Relaxed surfaces of MgAl2GeN4 (I-42m)

Miller indices refer to the conventional cell with roughly a = 4.5 Å, c = 8.8 Å. A slab's termination, or an adsorbate's site, needn't be the most stable one. Unless it was free, the lattice is the bulk crystal's, which may come from another functional.

A (111) slab (28 Al, 14 Ge, 14 Mg and 56 N atoms), relaxed in r2SCAN with the first 44 atoms held:
112
Lattice="9.8096 0 0 4.1312 12.043 0 0 0 24.7844" pbc="T T F"
Al 1.936 1.018 10.505
Al 2.969 4.029 10.505
Al 4.002 7.04 10.505
Al 5.034 10.051 10.505
N 4.442 5.206 10.751
N 6.507 11.228 10.751
N 3.334 2.221 10.968
N 5.399 8.243 10.968
Ge 8.777 0.354 11.252
Mg 9.81 3.365 11.252
Ge 10.842 6.376 11.252
Mg 11.875 9.387 11.252
N 10.273 1.401 11.645
N 11.381 4.631 11.645
N 12.338 7.423 11.645
N 13.446 10.653 11.645
Al 6.841 2.701 12
Al 7.874 5.712 12
Al 8.906 8.722 12
Al 9.939 11.733 12
N 7.281 0.867 12.245
N 9.346 6.889 12.245
N 8.238 3.904 12.463
N 10.304 9.926 12.463
Ge 3.872 2.037 12.747
Mg 4.905 5.048 12.747
Ge 5.938 8.058 12.747
Mg 6.97 11.069 12.747
N 4.41 0.292 13.14
N 5.368 3.084 13.14
N 6.476 6.314 13.14
N 7.434 9.105 13.14
Al 0.903 1.373 13.494
Al 1.936 4.383 13.494
Al 2.969 7.394 13.494
Al 4.002 10.405 13.494
N 2.376 2.55 13.74
N 4.442 8.571 13.74
N 3.334 5.587 13.958
N 5.399 11.608 13.958
Mg 7.744 0.709 14.242
Ge 8.777 3.719 14.242
Mg 9.81 6.73 14.242
Ge 10.842 9.741 14.242
N 6.9 0.382 7.146
N 7.271 1.472 7.145
N 4.371 1.867 7.743
N 6.513 7.86 7.737
Al 3.085 0.67 7.801
Al 4.088 3.601 7.805
Al 5.186 6.686 7.806
Al 6.188 9.602 7.802
Ge 1.053 3.006 7.874
N 5.409 4.872 7.948
Ge 3.127 9.02 7.868
N 7.478 10.897 7.946
Mg 2.121 6.014 8.341
Mg 4.183 12.014 8.377
N 1.536 1.252 8.637
N 2.507 4.1 8.643
N 3.624 7.271 8.632
N 4.597 10.091 8.626
Al 7.882 2.332 9.077
N 9.301 3.527 9.101
N 11.381 9.567 9.099
Al 10.986 11.381 9.076
Al 8.911 5.289 9.236
Al 9.985 8.422 9.236
N 10.241 6.585 9.325
N 8.251 0.532 9.467
Mg 4.906 1.681 9.724
Ge 5.923 4.678 9.739
Mg 6.981 7.701 9.733
Ge 7.999 10.736 9.739
N 6.473 2.94 10.115
N 7.408 5.745 10.142
N 8.519 8.983 10.142
N 9.502 11.768 10.115
N 9.274 1.953 14.563
N 10.245 4.771 14.579
N 11.353 8.007 14.578
N 12.322 10.819 14.577
Al 4.802 0.058 14.948
Al 6.794 6.077 14.935
Al 7.846 9.086 14.931
Al 5.818 3.06 14.95
N 7.257 4.228 15.168
N 9.332 10.287 15.165
N 8.159 7.294 15.39
N 6.083 1.296 15.521
Mg 2.73 2.49 15.823
Ge 3.86 5.37 15.899
Ge 6.073 11.431 15.866
N 3.424 0.539 16.097
N 4.463 3.534 16.135
N 5.48 6.254 16.232
N 6.705 9.731 16.237
Al 9.897 1.629 16.312
Mg 5.128 8.298 16.316
Al 13.091 10.593 16.28
Al 10.594 4.717 16.607
Al 11.73 7.803 16.574
N 2.265 5.923 16.687
N 4.456 11.918 16.687
N 1.081 2.953 16.867
N 3.303 8.945 16.879
Ge 9.007 7.015 17.032
Ge 4.992 1.682 17.127
Mg 7.005 4.808 17.13
Mg 8.843 9.945 17.126
N 10.078 8.348 17.446
N 8.974 5.316 17.476
